Relaxed structures from a DFT study of Al substituting for Ru at the coincidence interface of RuAl(110) with Si-terminated 3C-SiC(111)

They can include metastable forms and reference structures, such as a clean host or a free molecule. Learned potentials proposed many of the starting structures, and made any amorphous part.

A slab (Al79C80Ru77Si80, net moment 12.9 μB), relaxed in r2SCAN with the first 66 atoms held:
316
Lattice="-8.9482 8.4365 0 -5.9655 -12.6547 0 0 0 33.66" pbc="T T F"
Si -3.815 -3.89 14.043
Si -0.074 -0.059 14.044
Si -10.504 2.497 14.022
Si -5.266 -9.76 14.102
Si -7.515 -7.658 14.121
Si -4.512 -6.818 14.068
Si -9.772 -5.571 14.098
Si -6.78 -4.674 14.054
Si -11.979 -3.455 14.092
Si -9.026 -2.583 14.074
Si -6.049 -1.75 14.074
Si -3.044 -0.958 14.117
Si -11.249 -0.465 14.066
Si -8.294 0.38 14.081
Si -5.274 1.254 14.079
Si -2.323 2.077 14.072
Si -7.533 3.328 14.097
Si -4.564 4.195 14.066
Si -9.776 5.386 14.07
Si -6.815 6.277 14.053
C -4.012 -8.504 14.644
C -8.513 -4.281 14.636
C -10.742 -2.168 14.622
C -6.299 4.602 14.642
C -7.003 -9.369 14.675
C -9.242 -7.257 14.709
C -3.278 -5.556 14.661
C -11.516 -5.171 14.701
C -5.529 -3.414 14.696
C -2.553 -2.675 14.686
C -7.768 -1.312 14.749
C -4.812 -0.457 14.726
C -10.011 0.809 14.672
C -7.011 1.589 14.706
C -4.04 2.533 14.726
C -9.258 3.713 14.658
C -8.579 6.693 14.696
C -6.235 -6.356 14.803
C -13.73 -3.068 14.751
C -1.851 0.372 14.762
Ru -6.372 -0.106 16.366
Ru -6.388 -4.475 16.504
Ru -9.369 -4.341 16.546
Ru -3.488 -0.151 16.487
Ru -0.463 -0.214 16.475
Ru -9.481 -8.559 16.567
Ru -6.478 -8.618 16.611
Ru -12.351 -4.352 16.628
Ru -3.326 -4.41 16.563
Ru -9.439 -0.077 16.608
Al -11.008 1.851 16.601
Al -7.975 -6.51 16.725
Al -10.937 -6.439 16.668
Al -4.968 -2.362 16.663
Al -13.923 -2.303 16.742
Al -2.024 -2.256 16.685
Al -10.909 -2.214 16.676
Al -7.884 -2.237 16.699
Ru -12.575 -0.149 16.739
Al -7.847 1.945 16.654
Al -4.851 2.02 16.721
Ru -6.439 4.141 16.685
Al -7.944 6.161 16.658
Al -7.885 -10.7 16.758
Al -4.991 -6.472 16.762
Ru -9.382 3.953 16.754
Si -5.339 -9.701 6.504
Si -7.565 -7.611 6.519
Si -4.592 -6.765 6.51
Si -9.779 -5.51 6.52
Si -6.809 -4.666 6.521
Si -3.834 -3.812 6.505
Si -9.024 -2.555 6.514
Si -6.063 -1.705 6.511
Si -3.094 -0.865 6.515
Si -11.296 -0.419 6.507
Si -0.132 -0.042 6.513
Si -8.303 0.4 6.506
Si -5.321 1.243 6.515
Si -2.344 2.082 6.515
Si -10.543 2.509 6.501
Si -7.565 3.346 6.508
Si -4.574 4.193 6.519
Si -9.81 5.456 6.513
Si -6.839 6.286 6.514
Si -12.04 -3.394 6.851
C -7.062 -9.307 7.13
C -4.079 -8.463 7.121
C -9.297 -7.197 7.138
C -6.317 -6.358 7.139
C -3.332 -5.513 7.108
C -11.535 -5.097 7.105
C -8.546 -4.247 7.134
C -5.566 -3.402 7.125
C -13.781 -2.98 7.093
C -2.587 -2.557 7.128
C -10.78 -2.133 7.095
C -7.798 -1.291 7.132
C -4.82 -0.447 7.136
C -1.842 0.392 7.14
C -10.038 0.814 7.122
C -7.056 1.657 7.126
C -4.071 2.503 7.135
C -9.296 3.766 7.12
C -6.311 4.609 7.123
C -8.556 6.716 7.133
Si -7.055 -9.307 9.032
Si -4.072 -8.466 9.028
Si -9.287 -7.204 9.039
Si -6.307 -6.364 9.038
Si -3.326 -5.519 9.012
Si -8.535 -4.254 9.041
Si -5.557 -3.409 9.026
Si -2.583 -2.567 9.027
Si -7.788 -1.297 9.032
Si -4.815 -0.453 9.035
Si -1.84 0.385 9.039
Si -10.035 0.814 9.023
Si -7.051 1.654 9.026
Si -4.067 2.498 9.037
Si -9.293 3.757 9.021
Si -6.312 4.6 9.026
Si -8.555 6.705 9.037
Si -11.528 -5.101 9.066
Si -13.776 -2.983 9.06
Si -10.773 -2.138 9.063
C -6.555 -11.005 9.649
C -11.028 -6.79 9.648
C -5.056 -5.104 9.639
C -13.27 -4.681 9.648
C -2.078 -4.262 9.636
C -12.514 -1.73 9.646
C -9.524 -0.882 9.638
C -11.771 1.224 9.634
C -8.784 2.065 9.641
C -5.801 2.913 9.646
C -8.044 5.014 9.647
C -8.781 -8.895 9.661
C -5.802 -8.059 9.658
C -8.041 -5.947 9.662
C -10.274 -3.838 9.66
C -7.288 -2.992 9.652
C -4.313 -2.146 9.654
C -1.337 -1.307 9.659
C -6.545 -0.036 9.657
C -3.565 0.803 9.664
Si -5.049 -5.112 11.533
Si -2.075 -4.268 11.533
Si -9.524 -0.885 11.546
Si -11.764 1.213 11.535
Si -8.776 2.058 11.541
Si -5.797 2.917 11.546
Si -8.044 5.002 11.55
Si -6.545 -11.003 11.556
Si -8.778 -8.89 11.566
Si -5.79 -8.066 11.565
Si -11.029 -6.793 11.555
Si -8.032 -5.955 11.564
Si -13.264 -4.684 11.553
Si -10.27 -3.842 11.575
Si -7.284 -2.995 11.551
Si -4.31 -2.155 11.552
Si -12.502 -1.734 11.561
Si -1.335 -1.32 11.559
Si -6.543 -0.034 11.559
Si -3.561 0.801 11.565
C -3.81 -3.849 12.146
C -11.251 -0.473 12.144
C -10.515 2.472 12.134
C -5.283 -9.769 12.176
C -7.514 -7.635 12.196
C -4.548 -6.798 12.163
C -9.774 -5.544 12.182
C -6.776 -4.695 12.159
C -12.014 -3.436 12.172
C -9.008 -2.576 12.166
C -6.039 -1.73 12.176
C -3.068 -0.897 12.201
C -0.092 -0.045 12.161
C -8.276 0.367 12.167
C -5.287 1.23 12.178
C -2.311 2.061 12.175
C -7.527 3.307 12.17
C -4.55 4.178 12.154
C -9.775 5.424 12.16
C -6.809 6.278 12.154
Ru -6.448 -10.723 18.746
Al -7.954 -8.584 18.706
Ru -12.399 -6.473 18.74
Ru -3.459 -6.503 18.742
Ru -9.441 -6.447 18.731
Al -13.897 -4.375 18.745
Al -7.913 -4.362 18.68
Al -4.937 -4.38 18.682
Ru -9.408 -2.263 18.695
Ru -6.422 -2.263 18.674
Ru -12.409 -2.236 18.728
Ru -3.475 -2.236 18.697
Al -10.862 -0.155 18.733
Al -4.964 -0.155 18.698
Al -1.943 -0.172 18.733
Al -7.916 -0.148 18.706
Ru -3.438 1.927 18.744
Ru -9.437 2.007 18.664
Ru -6.421 1.951 18.696
Al -4.911 4.069 18.737
Ru -9.422 6.153 18.68
Al -5.025 -8.594 18.822
Ru -6.464 -6.477 18.767
Al -10.94 -4.346 18.762
Al -10.991 4.083 18.795
Al -7.882 4.077 18.834
Ru -9.432 -8.589 20.816
Ru -9.411 -4.361 20.837
Ru -6.441 -4.36 20.819
Ru -3.49 -4.368 20.846
Al -10.904 -2.26 20.83
Al -7.927 -2.254 20.814
Al -4.955 -2.255 20.824
Al -1.973 -2.266 20.82
Ru -6.442 -0.15 20.814
Ru -3.456 -0.161 20.839
Ru -0.473 -0.164 20.842
Ru -12.38 -0.147 20.827
Ru -9.417 -0.14 20.83
Al -4.947 1.946 20.841
Al -10.906 1.968 20.831
Al -7.937 1.963 20.814
Ru -9.431 4.068 20.85
Al -7.929 6.167 20.833
Al -7.923 -10.71 20.871
Ru -6.472 -8.596 20.869
Al -10.918 -6.469 20.851
Al -7.94 -6.476 20.866
Al -4.964 -6.489 20.866
Ru -12.416 -4.372 20.855
Al -13.907 -2.256 20.858
Ru -6.414 4.06 20.866
Al -8.006 -8.591 22.9
Al -4.888 -8.588 22.879
Al -10.909 -4.367 22.946
Ru -9.42 -2.254 22.95
Ru -6.444 -2.263 22.938
Al -4.956 -0.154 22.941
Al -7.928 -0.149 22.935
Ru -9.424 1.954 22.948
Ru -6.441 1.961 22.949
Al -10.919 4.066 22.947
Al -7.933 4.066 22.944
Ru -9.428 6.176 22.94
Ru -6.44 -10.647 23.023
Ru -12.41 -6.481 22.963
Ru -9.43 -6.472 22.961
Ru -6.446 -6.536 23.02
Ru -3.455 -6.472 22.954
Al -13.906 -4.364 22.963
Al -7.925 -4.378 22.95
Al -4.966 -4.382 22.958
Ru -12.402 -2.265 22.95
Ru -3.462 -2.264 22.952
Al -10.927 -0.15 22.96
Al -1.968 -0.146 22.956
Ru -3.464 1.949 22.958
Al -4.926 4.068 22.976
Al -7.912 -2.26 25.042
Al -4.986 -2.276 25.049
Ru -9.418 -0.154 25.038
Ru -6.451 -0.149 25.042
Al -10.92 1.955 25.047
Al -7.933 1.956 25.039
Ru -9.417 4.062 25.044
Ru -6.45 4.068 25.045
Al -7.958 6.176 25.05
Ru -9.35 -8.594 25.086
Al -10.898 -6.497 25.067
Al -8.029 -6.393 25.065
Al -4.855 -6.384 25.062
Ru -12.388 -4.412 25.056
Ru -6.444 -4.391 25.061
Ru -9.44 -4.326 25.057
Ru -3.433 -4.324 25.058
Al -13.801 -2.35 25.063
Al -10.932 -2.242 25.057
Al -1.938 -2.248 25.051
Ru -3.489 -0.2 25.061
Ru -12.489 -0.146 25.075
Ru -0.48 -0.131 25.062
Al -2.068 1.863 25.067
Al -4.949 1.957 25.052
Al -6.439 -8.588 25.203
Ru -6.444 -10.431 27.016
Ru -6.438 -6.746 27.017
Ru -12.462 -6.434 27.144
Al -7.886 -4.477 27.145
Al -4.97 -4.451 27.14
Al -13.946 -4.267 27.141
Ru -9.37 -2.31 27.139
Ru -3.465 -2.259 27.13
Al -10.864 -0.178 27.128
Al -7.939 -0.169 27.124
Al -4.987 -0.176 27.143
Al -1.95 -0.072 27.143
Ru -6.466 1.946 27.147
Ru -9.407 1.966 27.143
Al -10.886 4.096 27.14
Al -7.933 4.083 27.127
Al -5.004 4.089 27.139
Ru -9.482 -6.47 27.188
Ru -3.375 -6.463 27.174
Al -10.915 -4.372 27.162
Ru -12.348 -2.273 27.182
Ru -6.447 -2.297 27.172
Ru -3.542 1.94 27.181
Ru -9.424 6.213 27.173
Al -8.159 -8.595 27.4
Al -4.722 -8.584 27.395

A slab (Al79C80Ru77Si80, net moment 9.3 μB), relaxed in r2SCAN with the first 66 atoms held:
316
Lattice="-8.9482 8.4365 0 -5.9655 -12.6547 0 0 0 33.66" pbc="T T F"
Si -3.815 -3.89 14.043
Si -0.074 -0.059 14.044
Si -10.504 2.497 14.022
Si -5.266 -9.76 14.102
Si -7.515 -7.658 14.121
Si -4.512 -6.818 14.068
Si -9.772 -5.571 14.098
Si -6.78 -4.674 14.054
Si -11.979 -3.455 14.092
Si -9.026 -2.583 14.074
Si -6.049 -1.75 14.074
Si -3.044 -0.958 14.117
Si -11.249 -0.465 14.066
Si -8.294 0.38 14.081
Si -5.274 1.254 14.079
Si -2.323 2.077 14.072
Si -7.533 3.328 14.097
Si -4.564 4.195 14.066
Si -9.776 5.386 14.07
Si -6.815 6.277 14.053
C -4.012 -8.504 14.644
C -8.513 -4.281 14.636
C -10.742 -2.168 14.622
C -6.299 4.602 14.642
C -7.003 -9.369 14.675
C -9.242 -7.257 14.709
C -3.278 -5.556 14.661
C -11.516 -5.171 14.701
C -5.529 -3.414 14.696
C -2.553 -2.675 14.686
C -7.768 -1.312 14.749
C -4.812 -0.457 14.726
C -10.011 0.809 14.672
C -7.011 1.589 14.706
C -4.04 2.533 14.726
C -9.258 3.713 14.658
C -8.579 6.693 14.696
C -6.235 -6.356 14.803
C -13.73 -3.068 14.751
C -1.851 0.372 14.762
Ru -6.372 -0.106 16.366
Ru -6.388 -4.475 16.504
Ru -9.369 -4.341 16.546
Ru -3.488 -0.151 16.487
Ru -0.463 -0.214 16.475
Ru -9.481 -8.559 16.567
Ru -6.478 -8.618 16.611
Ru -12.351 -4.352 16.628
Ru -3.326 -4.41 16.563
Ru -9.439 -0.077 16.608
Al -11.008 1.851 16.601
Al -7.975 -6.51 16.725
Al -10.937 -6.439 16.668
Al -4.968 -2.362 16.663
Al -13.923 -2.303 16.742
Al -2.024 -2.256 16.685
Al -10.909 -2.214 16.676
Al -7.884 -2.237 16.699
Ru -12.575 -0.149 16.739
Al -7.847 1.945 16.654
Al -4.851 2.02 16.721
Ru -6.439 4.141 16.685
Al -7.944 6.161 16.658
Al -7.885 -10.7 16.758
Al -4.991 -6.472 16.762
Ru -9.382 3.953 16.754
Al -11.039 -6.827 4.704
Si -5.337 -9.704 6.51
Si -4.594 -6.766 6.511
Si -9.795 -5.524 6.465
Si -6.812 -4.667 6.513
Si -3.834 -3.813 6.502
Si -9.028 -2.554 6.508
Si -6.064 -1.707 6.51
Si -3.093 -0.866 6.512
Si -11.295 -0.422 6.512
Si -0.128 -0.038 6.504
Si -8.304 0.401 6.506
Si -5.322 1.239 6.509
Si -2.342 2.082 6.507
Si -10.542 2.509 6.502
Si -4.579 4.199 6.504
Si -9.805 5.455 6.503
Si -6.815 6.288 6.464
Si -7.588 -7.605 6.56
Si -7.549 3.361 6.553
Si -12.036 -3.408 6.865
C -7.063 -9.307 7.128
C -4.079 -8.463 7.123
C -6.32 -6.357 7.138
C -3.332 -5.514 7.107
C -8.554 -4.253 7.106
C -5.567 -3.404 7.12
C -13.78 -2.98 7.095
C -2.583 -2.559 7.121
C -10.782 -2.133 7.097
C -7.799 -1.291 7.128
C -4.82 -0.45 7.132
C -1.84 0.393 7.133
C -10.038 0.815 7.123
C -7.053 1.657 7.125
C -4.073 2.503 7.113
C -9.295 3.766 7.121
C -8.546 6.716 7.103
C -9.301 -7.199 7.185
C -11.532 -5.099 7.165
C -6.312 4.613 7.174
Si -7.056 -9.307 9.035
Si -4.073 -8.468 9.029
Si -6.31 -6.363 9.04
Si -3.326 -5.52 9.011
Si -8.542 -4.258 9.025
Si -5.558 -3.41 9.022
Si -2.582 -2.567 9.022
Si -7.789 -1.299 9.029
Si -4.814 -0.454 9.032
Si -1.839 0.385 9.033
Si -10.034 0.813 9.024
Si -7.048 1.654 9.03
Si -4.068 2.502 9.03
Si -9.291 3.759 9.024
Si -6.311 4.604 9.047
Si -8.547 6.705 9.021
Si -9.291 -7.204 9.056
Si -11.527 -5.103 9.076
Si -13.775 -2.986 9.06
Si -10.772 -2.141 9.063
C -6.555 -11.005 9.648
C -5.056 -5.104 9.638
C -2.078 -4.262 9.635
C -7.291 -2.995 9.644
C -12.514 -1.73 9.647
C -1.333 -1.308 9.649
C -9.524 -0.882 9.639
C -11.771 1.224 9.635
C -8.783 2.066 9.642
C -8.782 -8.898 9.667
C -5.802 -8.059 9.658
C -11.028 -6.789 9.672
C -8.041 -5.944 9.667
C -13.273 -4.682 9.654
C -10.272 -3.837 9.667
C -4.312 -2.147 9.65
C -6.545 -0.038 9.656
C -3.565 0.805 9.657
C -5.799 2.911 9.652
C -8.046 5.016 9.653
Si -5.049 -5.112 11.533
Si -2.075 -4.268 11.532
Si -7.285 -2.997 11.546
Si -4.31 -2.156 11.549
Si -9.523 -0.886 11.546
Si -11.764 1.212 11.535
Si -8.776 2.058 11.542
Si -5.795 2.915 11.549
Si -6.545 -11.004 11.555
Si -8.778 -8.892 11.568
Si -5.791 -8.066 11.566
Si -11.029 -6.793 11.564
Si -8.032 -5.953 11.565
Si -13.267 -4.685 11.553
Si -10.268 -3.842 11.575
Si -12.502 -1.735 11.56
Si -1.333 -1.32 11.553
Si -6.542 -0.035 11.558
Si -3.561 0.801 11.56
Si -8.046 5.004 11.551
C -3.81 -3.849 12.146
C -11.251 -0.473 12.145
C -10.515 2.471 12.134
C -5.283 -9.77 12.177
C -7.514 -7.635 12.197
C -4.548 -6.798 12.164
C -9.772 -5.542 12.188
C -6.775 -4.695 12.161
C -12.014 -3.437 12.174
C -9.006 -2.575 12.168
C -6.039 -1.732 12.174
C -3.067 -0.897 12.197
C -0.094 -0.045 12.163
C -8.275 0.367 12.168
C -5.286 1.228 12.18
C -2.312 2.059 12.177
C -7.527 3.308 12.171
C -4.549 4.176 12.16
C -9.777 5.424 12.161
C -6.811 6.278 12.16
Ru -6.447 -10.723 18.744
Al -7.959 -8.584 18.705
Ru -12.399 -6.478 18.74
Ru -3.458 -6.51 18.739
Ru -9.442 -6.444 18.729
Al -13.894 -4.378 18.744
Al -7.915 -4.359 18.678
Al -4.935 -4.379 18.676
Ru -9.409 -2.261 18.697
Ru -6.423 -2.256 18.671
Ru -12.409 -2.235 18.724
Ru -3.475 -2.238 18.696
Al -10.872 -0.157 18.746
Al -4.964 -0.154 18.697
Al -1.942 -0.174 18.728
Al -7.912 -0.147 18.704
Ru -3.438 1.927 18.742
Ru -9.437 1.999 18.668
Ru -6.419 1.954 18.695
Ru -9.421 6.147 18.678
Al -5.02 -8.595 18.827
Ru -6.463 -6.478 18.764
Al -10.941 -4.346 18.761
Al -10.986 4.077 18.791
Al -7.885 4.072 18.832
Al -4.901 4.069 18.75
Ru -9.411 -8.588 20.843
Al -7.949 -6.468 20.848
Ru -9.417 -4.358 20.836
Ru -6.438 -4.361 20.809
Ru -3.486 -4.37 20.839
Al -13.896 -2.261 20.849
Al -10.909 -2.254 20.833
Al -7.922 -2.252 20.815
Al -4.96 -2.252 20.821
Al -1.971 -2.267 20.815
Ru -3.459 -0.16 20.831
Ru -0.47 -0.167 20.837
Ru -9.411 -0.14 20.823
Ru -6.441 -0.145 20.817
Al -10.908 1.961 20.832
Al -7.933 1.965 20.817
Al -4.949 1.955 20.842
Al -7.922 6.166 20.841
Al -7.929 -10.716 20.857
Ru -6.474 -8.595 20.866
Al -10.921 -6.473 20.856
Al -4.95 -6.488 20.852
Ru -12.411 -4.371 20.855
Ru -12.399 -0.151 20.86
Ru -9.431 4.067 20.851
Ru -6.417 4.062 20.861
Al -4.953 -8.59 22.948
Al -7.924 -4.366 22.937
Al -4.962 -4.372 22.943
Ru -9.419 -2.257 22.948
Ru -6.441 -2.257 22.948
Ru -3.465 -2.263 22.94
Al -10.904 -0.15 22.942
Al -1.971 -0.153 22.941
Al -7.93 -0.147 22.935
Al -4.952 -0.15 22.934
Al -10.924 4.063 22.941
Ru -9.432 6.172 22.94
Ru -6.436 -10.703 22.959
Al -7.939 -8.593 22.968
Ru -12.406 -6.477 22.991
Ru -9.421 -6.475 22.953
Ru -6.443 -6.479 22.953
Ru -3.458 -6.48 22.958
Al -13.894 -4.378 22.962
Al -10.913 -4.371 22.956
Ru -12.401 -2.259 22.957
Ru -9.42 1.959 22.951
Ru -6.443 1.955 22.952
Ru -3.463 1.956 22.953
Al -7.924 4.072 22.954
Al -4.948 4.073 22.966
Ru -9.424 -8.582 25.047
Ru -6.44 -8.588 25.048
Al -7.927 -6.475 25.049
Ru -9.415 -4.368 25.037
Ru -6.437 -4.366 25.038
Ru -3.463 -4.371 25.034
Al -1.976 -2.263 25.037
Ru -12.409 -0.153 25.035
Ru -9.421 -0.152 25.042
Ru -3.461 -0.153 25.037
Ru -0.481 -0.158 25.037
Ru -6.436 -0.149 25.031
Ru -9.429 4.068 25.036
Al -7.956 6.176 25.05
Al -7.934 -10.696 25.056
Al -10.895 -6.475 25.058
Al -4.956 -6.48 25.062
Ru -12.403 -4.375 25.102
Al -13.909 -2.258 25.063
Al -10.9 -2.255 25.064
Al -7.926 -2.257 25.06
Al -4.947 -2.26 25.056
Al -10.916 1.955 25.06
Al -7.94 1.954 25.062
Al -4.94 1.956 25.058
Ru -6.444 4.077 25.104
Al -7.93 -8.597 27.129
Al -4.952 -8.59 27.127
Ru -9.389 -6.468 27.132
Al -4.948 -4.37 27.121
Al -13.962 -4.334 27.112
Al -10.844 -4.311 27.115
Al -7.917 -4.333 27.123
Ru -12.415 -2.282 27.146
Ru -3.445 -2.262 27.147
Al -10.936 -0.166 27.128
Al -7.907 -0.141 27.127
Al -4.945 -0.149 27.122
Al -1.972 -0.137 27.12
Ru -6.432 1.976 27.144
Al -10.93 4.03 27.117
Al -8.004 4.009 27.113
Al -4.891 4.034 27.117
Ru -9.464 6.169 27.123
Ru -6.454 -10.683 27.162
Ru -6.452 -6.474 27.156
Ru -3.474 -6.49 27.153
Ru -6.421 -2.251 27.154
Ru -9.399 -2.228 27.161
Ru -9.444 1.925 27.156
Ru -3.447 1.948 27.161
